Relaxed structures: Hg0.25Zn0.75S0.125Te0.875/MgS on Hg0.1875Cd0.8125S(110)

Each layer is strained to the substrate's lattice, and an alloy is one quasirandom cell.

Bulk Hg0.25Zn0.75S0.125Te0.875, strained in its (110) plane (4 Hg, 2 S, 14 Te and 12 Zn atoms), relaxed in r2SCAN+rVV10:
32
Lattice="8.3028 0 0 0 11.742 0 0 0 8.9394" pbc="T T T"
Te 6.203 10.037 1.032
Hg 0.009 0.061 1.101
Hg 4.132 0.099 1.099
Te 6.097 4.313 1.145
Hg 0.067 5.887 1.053
S 2.19 4.352 1.161
Te 2.096 9.975 1.156
Zn 3.993 5.858 1.291
Zn 2.1 3.136 3.18
S 4.032 7.129 3.331
Te 0.056 1.545 3.429
Te 4.134 1.546 3.433
Zn 6.25 3.009 3.402
Zn 2.277 8.645 3.401
Te 0.113 7.241 3.458
Hg 6.08 8.743 3.47
Zn 4.07 5.985 5.387
Te 2.126 10.195 5.549
Zn 0.084 0.067 5.596
Zn 4.086 0.116 5.592
Te 2.11 4.329 5.584
Te 6.176 4.462 5.557
Zn 0.044 5.816 5.589
Te 6.201 10.363 5.721
Te 0.051 1.617 7.746
Te 4.098 1.58 7.735
Te 0.033 7.348 7.664
Zn 6.196 3.062 7.774
Te 4.112 7.135 7.815
Zn 6.146 8.716 7.763
Zn 2.162 8.818 7.775
Zn 2.113 3.201 8.042

A superlattice of the two layers (8 Hg, 32 Mg, 36 S, 28 Te and 24 Zn atoms), relaxed in r2SCAN:
128
Lattice="8.3028 0 0 0 11.742 0 0 0 33.3576" pbc="T T T"
Hg 4.107 0.238 1.024
Te 6.18 10.149 1.012
Hg 0.009 0.148 1.119
Hg 0.062 5.928 1.056
S 2.208 4.423 1.181
Te 6.072 4.393 1.178
Te 2.104 10.066 1.187
Zn 3.982 5.993 1.252
Zn 2.105 3.268 3.223
S 4.035 7.253 3.32
Te 4.128 1.642 3.406
Te 0.053 1.666 3.423
Zn 6.237 3.13 3.446
Te 0.106 7.36 3.428
Zn 2.28 8.776 3.444
Hg 6.083 8.896 3.473
Zn 4.074 6.109 5.379
Zn 0.08 0.18 5.589
Zn 4.077 0.227 5.589
Te 2.106 4.463 5.601
Te 6.17 4.574 5.596
Zn 0.031 5.946 5.58
Te 2.118 10.305 5.593
Te 6.198 10.478 5.739
Te 0.052 1.724 7.745
Te 4.096 1.678 7.749
Te 0.031 7.459 7.683
Zn 6.194 3.158 7.81
Te 4.115 7.26 7.814
Zn 6.15 8.841 7.793
Zn 2.158 8.935 7.828
Zn 2.114 3.307 8.045
Hg 8.3 0.182 10.049
Hg 0.055 5.99 10.015
Te 6.197 10.151 10.011
Hg 4.127 0.219 10.084
Te 6.093 4.412 10.122
S 2.191 4.468 10.099
Te 2.088 10.095 10.144
Zn 3.997 5.966 10.217
Zn 2.105 3.291 12.144
S 4.037 7.231 12.257
Te 0.065 1.689 12.365
Te 4.127 1.676 12.42
Zn 6.248 3.134 12.41
Te 0.122 7.316 12.446
Zn 2.276 8.74 12.381
Hg 6.101 8.821 12.445
Zn 4.117 6.141 14.33
Zn 0.082 0.173 14.488
Te 2.121 4.489 14.542
Te 2.121 10.302 14.525
Zn 4.101 0.22 14.57
Te 6.189 4.56 14.595
Zn 0.033 5.986 14.65
Te 6.221 10.464 14.666
Te 4.16 7.425 16.648
Te 0.017 1.566 16.717
Te 4.153 1.552 16.799
Zn 2.101 3.134 16.824
Zn 6.22 3.134 16.819
Te 0.004 7.457 16.787
Zn 2.103 9.002 16.834
Zn 6.211 9.01 16.869
S 2.083 4.362 18.831
S 6.233 4.351 18.835
S 2.08 10.221 18.844
Mg 0.003 5.695 18.914
Mg 4.161 5.706 18.853
S 6.232 10.223 18.876
Mg 0.006 11.575 18.893
Mg 4.155 11.553 18.941
Mg 2.081 2.779 20.742
Mg 6.229 2.772 20.742
Mg 2.078 8.634 20.744
S 0.006 1.391 20.79
S 4.153 1.393 20.811
S 0.004 7.254 20.807
S 4.155 7.251 20.771
Mg 6.233 8.631 20.765
S 2.079 4.312 22.689
S 6.228 4.315 22.676
Mg 0.003 5.708 22.72
Mg 4.152 5.717 22.712
S 2.079 10.181 22.678
S 6.228 10.185 22.689
Mg 0.004 11.59 22.717
Mg 4.152 11.587 22.727
S 0.002 1.388 24.64
S 4.151 1.39 24.637
Mg 2.078 2.793 24.64
Mg 6.226 2.789 24.617
S 4.151 7.247 24.65
S 0.002 7.254 24.629
Mg 2.077 8.655 24.62
Mg 6.228 8.652 24.624
S 6.226 4.325 26.545
S 2.077 10.193 26.546
S 6.225 10.198 26.542
S 2.075 4.316 26.585
Mg 0.002 5.721 26.555
Mg 4.149 5.728 26.604
Mg 0.001 11.598 26.576
Mg 4.149 11.596 26.561
S 4.151 1.383 28.481
S 8.297 1.374 28.513
Mg 2.073 2.776 28.532
Mg 6.224 2.78 28.469
S 8.299 7.277 28.457
Mg 2.073 8.671 28.482
Mg 6.227 8.681 28.475
S 4.152 7.266 28.552
S 2.065 4.348 30.44
S 6.224 4.348 30.369
Mg 0 5.7 30.357
S 2.08 10.202 30.421
S 6.215 10.202 30.419
Mg 4.138 11.605 30.433
Mg 4.136 5.697 30.483
Mg 0.008 11.611 30.489
S 4.104 1.572 32.201
S 0.009 7.274 32.208
Mg 6.176 8.491 32.205
Mg 2.094 8.56 32.247
S 0.051 1.56 32.297
Mg 6.229 2.792 32.265
Mg 2.089 2.971 32.486
S 4.103 7.148 32.487
